Relaxed structures: P-3m1 CaI2(0001) on R-3m RbLaO2(0001)

3 cells of CaI2(0001) on 4 of RbLaO2(0001), with [01-10] along [1-210]; the film is strained by −3.9% and −3.9% in the plane and +3.3% along its normal. The learned potential PET-MAD placed the film on the substrate, for up to three pairs of terminations. DFT then relaxed up to 6 Å on each side of the interface, with the rest of the substrate held and the rest of the film rigid, and the same atoms of each slab alone.

The interface (9 Ca, 18 I, 12 La, 24 O and 12 Rb atoms), relaxed in r2SCAN+rVV10:
75
Lattice="-7.4447 0 0 3.7224 -6.4473 0 0 0 53.76" pbc="T T F"
Rb -2.057 -3.338 6.809
Rb -3.918 -0.114 6.809
O -0.117 -4.365 8.577
O -1.978 -1.141 8.577
O -3.67 -4.267 8.769
O -5.531 -1.044 8.769
La 1.859 -5.37 9.703
La -0.002 -2.147 9.703
La -1.881 -5.38 9.936
La -3.742 -2.157 9.936
O 1.795 -3.263 10.995
O -0.067 -0.04 10.995
O 0.04 -6.423 11.078
O -1.821 -3.199 11.078
Rb -3.722 -4.298 13.049
Rb 0 -4.298 13.049
Rb -5.583 -1.075 13.049
Rb -1.861 -1.075 13.049
O -1.861 -5.373 15.102
O 1.861 -5.373 15.102
O -3.722 -2.149 15.102
O 0 -2.149 15.102
La -1.861 -3.224 16.294
La 1.861 -3.224 16.294
La -3.722 0 16.294
La 0 0 16.294
O -3.722 -4.298 17.486
O 0 -4.298 17.486
O -5.583 -1.075 17.486
O -1.861 -1.075 17.486
Rb -1.861 -5.373 19.539
Rb 1.861 -5.373 19.539
Rb -3.722 -2.149 19.539
Rb 0 -2.149 19.539
O -1.912 -3.252 21.529
O -3.774 -0.025 21.529
O -3.652 -6.404 21.622
O -5.513 -3.182 21.627
La -1.85 -1.065 22.641
La 0.011 -4.29 22.654
La -3.732 -4.302 22.905
La -5.594 -1.076 22.904
O 1.791 -5.415 23.83
O -0.073 -2.184 23.828
O -1.734 -5.297 24.035
O -3.6 -2.075 24.023
Rb 0.19 -6.362 25.747
Rb -1.69 -3.094 25.743
I -4.562 -2.611 28.912
I -0.849 -0.467 28.919
I -0.85 -4.761 29.002
Ca 1.66 -4.759 30.813
Ca -2.104 -2.592 30.827
Ca -5.82 -0.49 30.814
I -3.322 -4.771 32.655
I 0.39 -2.623 32.657
I -3.334 -0.451 32.656
I -0.849 -4.764 36.121
I -4.571 -2.615 36.121
I -0.849 -0.466 36.121
Ca 1.633 -4.763 37.978
Ca -2.089 -2.614 37.978
Ca -5.811 -0.465 37.978
I -3.331 -4.762 39.835
I 0.391 -2.613 39.835
I -3.331 -0.464 39.835
I -0.852 -4.766 43.319
I -4.574 -2.616 43.319
I -0.852 -0.467 43.319
Ca 1.63 -4.766 45.171
Ca -2.092 -2.617 45.171
Ca -5.815 -0.468 45.171
I -3.334 -4.765 47.016
I 0.389 -2.615 47.016
I -3.334 -0.466 47.016

The strained slab of P-3m1 CaI2(0001) alone (9 Ca and 18 I atoms), relaxed in r2SCAN+rVV10:
27
Lattice="-7.4447 0 0 3.7224 -6.4473 0 0 0 32" pbc="T T F"
I -0.849 -4.767 6.964
I -4.572 -2.617 6.965
I -0.847 -0.469 6.966
Ca 1.633 -4.767 8.811
Ca -2.089 -2.619 8.811
Ca -5.811 -0.468 8.814
I -3.332 -4.765 10.664
I 0.392 -2.615 10.663
I -3.33 -0.467 10.663
I -0.852 -4.766 14.141
I -4.575 -2.617 14.141
I -0.852 -0.468 14.141
Ca 1.629 -4.765 15.998
Ca -2.093 -2.616 15.998
Ca -5.815 -0.467 15.998
I -3.335 -4.764 17.855
I 0.388 -2.615 17.855
I -3.335 -0.466 17.855
I -0.856 -4.768 21.339
I -4.578 -2.619 21.339
I -0.856 -0.469 21.339
Ca 1.626 -4.768 23.191
Ca -2.096 -2.619 23.191
Ca -5.818 -0.47 23.191
I -3.338 -4.767 25.036
I 0.385 -2.618 25.036
I -3.338 -0.468 25.036
